Relaxed structures: AgMg(110) on Nb2C(01−11) (anti-CdI2 structure)

The metal film is strained to fit the substrate, and the learned potential PET-MAD placed it. DFT then relaxed the substrate's upper half and the film's two nearest planes, with the rest of the film rigid.

The interface (24 Ag, 20 C, 24 Mg and 40 Nb atoms), relaxed in r2SCAN+rVV10:
108
Lattice="-7.8173 -5.6613 0 7.8173 -5.6613 0 0 0 27.8794" pbc="T T F"
C -3.127 -8.785 5.5
C 0 -8.785 5.5
C 3.127 -8.785 5.5
Nb -6.254 -4.595 5.521
Nb -3.127 -4.595 5.521
Nb -0.001 -4.595 5.521
Nb 3.127 -4.595 5.521
Nb 6.253 -4.595 5.521
C -1.564 -3.123 5.5
C 1.563 -3.123 5.5
Nb -4.69 -7.304 5.826
Nb -1.563 -7.304 5.826
Nb 1.564 -7.304 5.826
Nb 4.691 -7.304 5.826
Nb 0 -1.643 5.826
Nb -3.127 -8.972 7.8
Nb 0 -8.972 7.8
Nb 3.127 -8.972 7.8
Nb -1.563 -3.311 7.8
Nb 1.564 -3.311 7.8
C -4.69 -7.437 7.972
C -1.563 -7.437 7.972
C 1.563 -7.437 7.972
C 4.69 -7.437 7.972
C 0 -1.775 7.972
Nb -6.254 -5.909 8.168
Nb -3.127 -5.909 8.168
Nb 0 -5.909 8.168
Nb 3.127 -5.909 8.168
Nb 6.254 -5.909 8.168
Nb 4.701 -7.637 10.149
Nb 1.564 -7.655 10.161
Nb -4.691 -7.633 10.167
Nb -1.574 -7.64 10.156
Nb -0.002 -1.973 10.177
C 0.001 -6.116 10.346
C 3.128 -6.113 10.342
C -6.258 -6.091 10.38
C -3.135 -6.096 10.373
C 6.259 -6.094 10.376
Nb -0.002 -10.226 10.534
Nb -4.697 -4.564 10.507
Nb -1.557 -4.583 10.493
Nb 1.567 -4.591 10.494
Nb 4.681 -4.578 10.476
Nb 3.144 -6.263 12.484
Nb -6.259 -6.225 12.52
Nb -3.109 -6.228 12.549
Nb -0.008 -6.247 12.49
Nb 6.228 -6.216 12.555
C -4.685 -4.71 12.727
C -1.518 -4.722 12.734
C 4.658 -4.724 12.713
C -0.029 -10.364 12.798
Nb -1.633 -8.884 12.796
C 1.562 -4.802 12.758
Nb -3.07 -3.255 12.771
Nb 0.055 -3.262 12.833
Nb 3.081 -3.276 12.828
Nb 1.566 -8.922 12.997
Mg 1.599 -5.945 15.048
Mg -1.354 -4.642 15.041
Ag -0.808 -7.372 15.143
Ag 4.324 -4.871 15.09
Ag -4.071 -4.832 15.102
Ag -1.027 -1.79 15.136
Mg -0.75 -10.222 15.157
Mg -3.555 -7.679 15.234
Mg 4.054 -7.652 15.247
Ag 1.557 -3.201 15.391
Mg -6.291 -6.226 15.553
Ag 1.56 -8.848 15.767
Ag 0.236 -5.072 17.441
Ag -2.297 -8.945 17.452
Mg 5.492 -6.097 17.544
Ag -2.319 -3.264 17.478
Mg -2.35 -6.09 17.58
Mg 2.921 -4.251 17.581
Ag -4.912 -7.11 17.744
Ag 2.835 -7.043 17.705
Mg 0.235 -2.287 17.715
Ag 0.258 -10.727 17.752
Mg 0.188 -7.849 17.777
Mg -4.869 -4.259 17.761
Mg -1.032 -9.842 20.016
Ag 1.574 -8.899 20.017
Mg -3.638 -7.955 20.016
Mg 4.179 -7.955 20.016
Ag -1.032 -7.012 20.017
Mg -6.244 -6.068 20.016
Mg 1.574 -6.068 20.016
Ag -3.638 -5.125 20.017
Ag 4.179 -5.125 20.017
Mg -1.032 -4.181 20.016
Ag 1.574 -3.238 20.017
Ag -1.032 -1.35 20.017
Ag 0.271 -10.786 22.341
Ag -2.335 -8.899 22.341
Mg 0.271 -7.955 22.341
Ag -4.941 -7.012 22.341
Ag 2.877 -7.012 22.341
Mg -2.335 -6.068 22.341
Mg 5.482 -6.068 22.341
Ag 0.271 -5.125 22.341
Mg -4.941 -4.181 22.341
Mg 2.876 -4.181 22.341
Ag -2.335 -3.238 22.341
Mg 0.271 -2.294 22.341

The substrate's slab alone (20 C and 40 Nb atoms), relaxed in r2SCAN+rVV10:
60
Lattice="-7.8173 -5.6613 0 7.8173 -5.6613 0 0 0 27.8794" pbc="T T F"
C -3.127 -8.785 5.5
C 0 -8.785 5.5
C 3.127 -8.785 5.5
Nb -6.254 -4.595 5.521
Nb -3.127 -4.595 5.521
Nb -0.001 -4.595 5.521
Nb 3.127 -4.595 5.521
Nb 6.253 -4.595 5.521
C -1.564 -3.123 5.5
C 1.563 -3.123 5.5
Nb -4.69 -7.304 5.826
Nb -1.563 -7.304 5.826
Nb 1.564 -7.304 5.826
Nb 4.691 -7.304 5.826
Nb 0 -1.643 5.826
Nb -3.127 -8.972 7.8
Nb 0 -8.972 7.8
Nb 3.127 -8.972 7.8
Nb -1.563 -3.311 7.8
Nb 1.564 -3.311 7.8
C -4.69 -7.437 7.972
C -1.563 -7.437 7.972
C 1.563 -7.437 7.972
C 4.69 -7.437 7.972
C 0 -1.775 7.972
Nb -6.254 -5.909 8.168
Nb -3.127 -5.909 8.168
Nb 0 -5.909 8.168
Nb 3.127 -5.909 8.168
Nb 6.254 -5.909 8.168
Nb -4.69 -7.669 10.154
Nb -1.563 -7.669 10.154
Nb 1.564 -7.669 10.154
Nb 4.69 -7.669 10.154
Nb 0 -2.007 10.154
C -6.254 -6.141 10.35
C -3.127 -6.141 10.35
C 0 -6.141 10.35
C 3.127 -6.141 10.35
C 6.254 -6.141 10.35
Nb 0 -10.267 10.523
Nb -4.69 -4.605 10.523
Nb -1.563 -4.605 10.523
Nb 1.564 -4.605 10.523
Nb 4.691 -4.605 10.523
Nb -6.254 -6.272 12.498
Nb -3.127 -6.272 12.498
Nb 0 -6.272 12.498
Nb 3.127 -6.272 12.498
Nb 6.254 -6.272 12.498
C 0.001 -10.453 12.825
Nb -1.561 -8.981 12.804
Nb 1.566 -8.981 12.804
C -4.689 -4.791 12.825
C -1.562 -4.791 12.825
C 1.565 -4.791 12.825
C 4.692 -4.791 12.825
Nb -3.125 -3.32 12.804
Nb 0.002 -3.32 12.804
Nb 3.129 -3.32 12.804

The strained film alone (24 Ag and 24 Mg atoms), relaxed in r2SCAN+rVV10:
48
Lattice="-7.8173 -5.6613 0 7.8173 -5.6613 0 0 0 27.8794" pbc="T T F"
Mg -1.036 -9.87 14.879
Mg -3.642 -7.983 14.879
Mg 4.176 -7.983 14.879
Mg -6.247 -6.096 14.879
Mg 1.57 -6.096 14.879
Mg -1.036 -4.209 14.879
Ag 1.571 -8.927 15.176
Ag -1.034 -7.039 15.176
Ag -3.64 -5.152 15.176
Ag 4.177 -5.152 15.176
Ag 1.572 -3.265 15.176
Ag -1.034 -1.378 15.176
Ag 0.262 -10.817 17.3
Ag -2.344 -8.93 17.3
Ag -4.949 -7.043 17.3
Ag 2.868 -7.043 17.3
Ag 0.262 -5.156 17.3
Ag -2.344 -3.268 17.3
Mg 0.264 -7.988 17.447
Mg -2.342 -6.101 17.447
Mg 5.476 -6.101 17.447
Mg -4.947 -4.214 17.447
Mg 2.87 -4.214 17.447
Mg 0.264 -2.327 17.447
Mg -1.039 -9.873 19.753
Ag 1.567 -8.93 19.753
Mg -3.644 -7.986 19.753
Mg 4.173 -7.986 19.753
Ag -1.039 -7.043 19.753
Mg -6.25 -6.099 19.753
Mg 1.567 -6.099 19.753
Ag -3.644 -5.156 19.753
Ag 4.173 -5.156 19.753
Mg -1.039 -4.212 19.753
Ag 1.567 -3.269 19.753
Ag -1.039 -1.382 19.753
Ag 0.264 -10.817 22.077
Ag -2.342 -8.93 22.077
Mg 0.264 -7.986 22.077
Ag -4.947 -7.043 22.077
Ag 2.87 -7.043 22.077
Mg -2.342 -6.099 22.077
Mg 5.476 -6.099 22.077
Ag 0.264 -5.156 22.077
Mg -4.947 -4.212 22.077
Mg 2.87 -4.212 22.077
Ag -2.341 -3.269 22.077
Mg 0.264 -2.325 22.077
